Relaxed structures from a DFT study of one Mn atom on free-standing monolayer 1T-HfSe2 with one Se vacancy in the upper face

They can include metastable forms and reference structures, such as a clean host or a free molecule. Learned potentials proposed many of the starting structures, and made any amorphous part.

A slab (Hf16MnSe31, net moment 1 μB), relaxed in r2SCAN+rVV10:
48
Lattice="15.019 0 0 -7.5095 13.0068 0 0 0 17" pbc="T T F"
Se -5.536 11.972 6.733
Se 5.528 11.97 6.73
Se 7.506 8.406 6.82
Se -0.002 2.163 6.942
Se 3.831 2.191 7.019
Se 11.182 2.19 7.017
Se -1.916 5.388 7.03
Se 1.91 5.389 7.031
Se -3.769 8.622 6.982
Se 3.761 8.62 6.982
Se -0.004 8.654 7.007
Se -1.837 11.983 6.982
Se 1.829 11.983 6.98
Se 7.507 2.188 7.121
Se 5.634 5.363 7.086
Se 9.38 5.364 7.087
Hf 7.507 10.746 7.907
Hf 1.934 1.099 8.364
Hf 13.082 1.096 8.361
Hf -3.728 10.833 8.431
Hf 3.721 10.834 8.427
Hf 5.64 1.076 8.646
Hf 9.376 1.077 8.646
Hf -0.003 4.334 8.555
Hf -1.875 7.584 8.558
Hf 1.869 7.584 8.558
Hf 5.647 7.584 8.568
Hf 9.367 7.582 8.569
Hf -0.002 10.831 8.556
Hf 7.506 4.325 8.721
Hf 3.761 4.361 8.662
Hf 11.253 4.359 8.661
Se 5.763 9.939 9.92
Se 9.245 9.943 9.918
Se 1.822 3.121 10.086
Se 13.192 3.12 10.085
Se -0.003 6.491 10.117
Se -1.928 9.776 10.081
Se 1.922 9.777 10.081
Se -3.891 12.967 10.067
Se 3.889 12.964 10.067
Se 5.609 3.227 10.237
Se 9.406 3.226 10.236
Se -3.762 6.54 10.153
Se 3.756 6.54 10.153
Se 7.507 6.584 10.178
Se -0.002 12.953 10.177
Mn 7.479 12.038 10.27

A slab (Hf16MnSe31, net moment 1 μB), relaxed in r2SCAN+rVV10:
48
Lattice="15.019 0 0 -7.5095 13.0068 0 0 0 17" pbc="T T F"
Se 5.647 11.797 6.748
Se 0.115 2.217 6.75
Se 11.043 2.296 6.791
Se -5.6 11.904 6.938
Se 3.843 2.209 6.999
Se -1.892 5.422 6.982
Se 1.968 5.417 6.991
Se -3.767 8.641 7.037
Se 3.802 8.593 6.991
Se 7.518 8.575 7
Se 0.01 8.665 6.993
Se -1.858 11.949 7.037
Se 1.868 11.935 6.982
Se 7.484 2.184 7.088
Se 5.666 5.4 7.113
Se 9.359 5.433 7.087
Hf 13.063 1.127 7.882
Hf 1.946 1.116 8.361
Hf 0.031 4.361 8.435
Hf 3.749 10.8 8.434
Hf 7.517 10.764 8.362
Hf 9.404 1.087 8.557
Hf 3.772 4.34 8.642
Hf 11.273 4.318 8.558
Hf -1.864 7.586 8.565
Hf 1.883 7.583 8.564
Hf 5.636 7.572 8.642
Hf -3.74 10.83 8.551
Hf 0.008 10.826 8.564
Hf 5.671 1.064 8.658
Hf 7.522 4.33 8.716
Hf 9.423 7.561 8.658
Se 11.513 0.024 9.901
Se 13.244 3.026 9.902
Se 3.639 0.005 10.083
Se 1.79 3.14 10.065
Se 0.013 6.438 10.08
Se -1.873 9.752 10.122
Se 1.94 9.777 10.08
Se 5.685 9.885 10.065
Se 9.324 9.852 10.083
Se 5.622 3.238 10.22
Se 9.461 3.208 10.167
Se -3.714 6.468 10.171
Se 3.73 6.518 10.194
Se 7.517 6.519 10.22
Se 0.052 12.99 10.17
Mn 14.213 0.47 10.252

A slab (Hf16MnSe31, net moment 3 μB), relaxed in r2SCAN+rVV10:
48
Lattice="15.019 0 0 -7.5095 13.0068 0 0 0 17" pbc="T T F"
Mn 7.509 12.992 6.753
Se 3.864 2.216 6.935
Se 11.153 2.218 6.932
Se 0 2.326 6.914
Se 7.508 8.53 6.933
Se -5.483 11.822 6.915
Se 5.481 11.822 6.912
Se 7.509 2.168 7.102
Se -1.888 5.437 7.092
Se 1.887 5.436 7.094
Se 5.643 5.397 7.101
Se 9.373 5.399 7.102
Se -3.734 8.633 7.094
Se 3.731 8.632 7.092
Se -0.001 8.657 7.105
Se -1.846 11.902 7.094
Se 1.844 11.901 7.092
Hf 2.044 1.166 8.34
Hf 12.973 1.166 8.336
Hf 7.507 10.631 8.338
Hf -0.001 4.337 8.64
Hf -3.741 10.817 8.641
Hf 3.741 10.817 8.639
Hf 5.671 1.047 8.654
Hf 9.347 1.047 8.652
Hf 7.509 4.321 8.715
Hf 3.754 4.367 8.653
Hf 11.263 4.367 8.652
Hf 5.592 7.55 8.652
Hf -1.871 7.577 8.668
Hf 1.869 7.577 8.668
Hf 9.425 7.55 8.653
Hf 0 10.816 8.668
Se 3.648 0.033 10.11
Se 11.37 0.033 10.107
Se 1.864 3.122 10.11
Se 13.152 3.121 10.107
Se 5.725 9.809 10.109
Se 9.291 9.81 10.108
Se 5.61 3.225 10.204
Se 9.408 3.225 10.204
Se -0.001 6.463 10.226
Se 3.76 6.485 10.247
Se 7.509 6.514 10.204
Se 11.256 6.485 10.246
Se -1.901 9.754 10.227
Se 1.9 9.754 10.226
Se 0 13 10.247

A slab (Hf16MnSe31, net moment 1 μB), relaxed in r2SCAN+rVV10:
48
Lattice="15.019 0 0 -7.5095 13.0068 0 0 0 17" pbc="T T F"
Mn 5.627 9.701 6.536
Se 7.616 8.432 7.029
Se 3.921 2.267 7.127
Se 11.107 2.261 7.127
Se 3.619 8.593 7.169
Se 1.873 11.923 7.245
Se 5.692 12.015 7.2
Se -0.001 2.1 7.33
Se 7.51 2.183 7.288
Se -1.894 5.424 7.289
Se 1.873 5.416 7.277
Se 5.646 5.413 7.258
Se 9.39 5.39 7.283
Se -3.747 8.662 7.268
Se -0.017 8.653 7.262
Se -1.88 11.933 7.275
Se -5.723 11.961 7.343
Hf 2.171 1.263 8.564
Hf 12.854 1.266 8.574
Hf 7.487 10.488 8.58
Hf 9.322 1.057 8.848
Hf 0.004 4.362 8.817
Hf -1.884 7.598 8.838
Hf 5.607 7.592 8.786
Hf -3.745 10.817 8.808
Hf 0.02 10.806 8.797
Hf 3.794 10.811 8.759
Hf 5.718 1.071 8.863
Hf 3.791 4.449 8.863
Hf 7.513 4.359 8.899
Hf 11.216 4.431 8.888
Hf 1.857 7.591 8.871
Hf 9.392 7.563 8.862
Se 3.683 0.043 10.31
Se 11.346 0.016 10.294
Se 1.888 3.176 10.318
Se 13.131 3.164 10.325
Se 9.327 9.778 10.325
Se 9.385 3.234 10.407
Se 5.621 3.252 10.399
Se -0.012 6.481 10.41
Se 3.765 6.534 10.435
Se 7.48 6.517 10.392
Se -1.89 9.773 10.386
Se 1.902 9.782 10.367
Se 5.683 9.801 10.357
Se 0.011 12.983 10.44
Se -3.756 6.52 10.464

A slab (Hf16MnSe31, net moment 1 μB), relaxed in r2SCAN+rVV10:
48
Lattice="15.019 0 0 -7.5095 13.0068 0 0 0 17" pbc="T T F"
Se 5.563 11.885 6.718
Se 0.035 2.158 6.827
Se -5.625 11.962 6.827
Se 3.837 2.217 6.929
Se 11.104 2.22 6.855
Se -1.918 5.401 6.918
Se 1.908 5.402 6.946
Se 7.473 8.511 6.856
Se -3.793 8.649 6.918
Se 3.747 8.607 6.907
Se -0.023 8.66 6.928
Se -1.879 11.962 6.945
Se 1.816 11.951 6.907
Se 7.47 2.185 7.001
Se 5.626 5.38 7.002
Se 9.355 5.404 6.99
Hf 13.065 1.127 8.135
Hf 7.507 10.754 8.135
Hf 2.012 1.164 8.298
Hf 3.704 10.812 8.359
Hf 9.376 1.089 8.517
Hf -0.021 4.348 8.451
Hf 11.233 4.34 8.53
Hf -1.897 7.578 8.465
Hf 1.858 7.587 8.48
Hf 5.629 7.579 8.517
Hf 9.374 7.562 8.53
Hf -3.757 10.818 8.451
Hf -0.012 10.825 8.48
Hf 5.681 1.069 8.581
Hf 7.491 4.328 8.621
Hf 3.764 4.389 8.581
Se 13.184 3.102 9.935
Se 9.277 9.87 9.935
Se 3.634 -0.001 10.007
Se 1.815 3.151 10.007
Se -0.025 6.479 10.03
Se -1.913 9.75 10.029
Se 1.901 9.771 10.018
Se 5.663 9.847 9.99
Se 3.847 12.991 9.99
Se 5.616 3.245 10.146
Se 9.417 3.224 10.118
Se -3.755 6.506 10.073
Se 3.719 6.532 10.098
Se 7.499 6.547 10.118
Se 0.005 12.965 10.097
Mn 6.31 12.318 10.282

A slab (Hf16MnSe31, net moment 1 μB), relaxed in r2SCAN+rVV10:
48
Lattice="15.019 0 0 -7.5095 13.0068 0 0 0 17" pbc="T T F"
Mn 15.016 0.001 6.744
Se 11.153 2.232 6.95
Se -0.002 2.344 6.919
Se 7.507 8.545 6.949
Se -5.483 11.837 6.918
Se 5.478 11.837 6.917
Se 3.863 2.232 6.95
Se 7.508 2.183 7.113
Se 5.643 5.413 7.112
Se 9.372 5.414 7.112
Se -1.889 5.452 7.106
Se 1.884 5.453 7.106
Se -3.734 8.649 7.106
Se 3.73 8.649 7.106
Se -0.002 8.673 7.12
Se -1.848 11.917 7.106
Se 1.843 11.917 7.106
Hf 2.035 1.178 8.345
Hf 12.98 1.177 8.346
Hf 7.507 10.655 8.343
Hf 5.667 1.062 8.663
Hf 9.348 1.063 8.662
Hf 7.508 4.334 8.724
Hf -0.001 4.352 8.659
Hf 3.755 4.379 8.662
Hf 11.263 4.379 8.663
Hf -1.874 7.592 8.681
Hf 1.87 7.592 8.681
Hf 5.594 7.566 8.662
Hf 9.421 7.565 8.662
Hf -3.745 10.832 8.659
Hf -0.002 10.832 8.68
Hf 3.741 10.833 8.658
Se 3.646 0.047 10.118
Se 11.368 0.046 10.118
Se 1.861 3.138 10.118
Se 13.153 3.138 10.118
Se 5.723 9.826 10.117
Se 9.291 9.827 10.117
Se 5.609 3.241 10.215
Se 9.406 3.241 10.215
Se -0.002 6.481 10.24
Se 7.507 6.529 10.215
Se -1.9 9.769 10.24
Se 1.896 9.769 10.24
Se 7.508 0.01 10.256
Se 3.76 6.501 10.256
Se 11.254 6.5 10.256
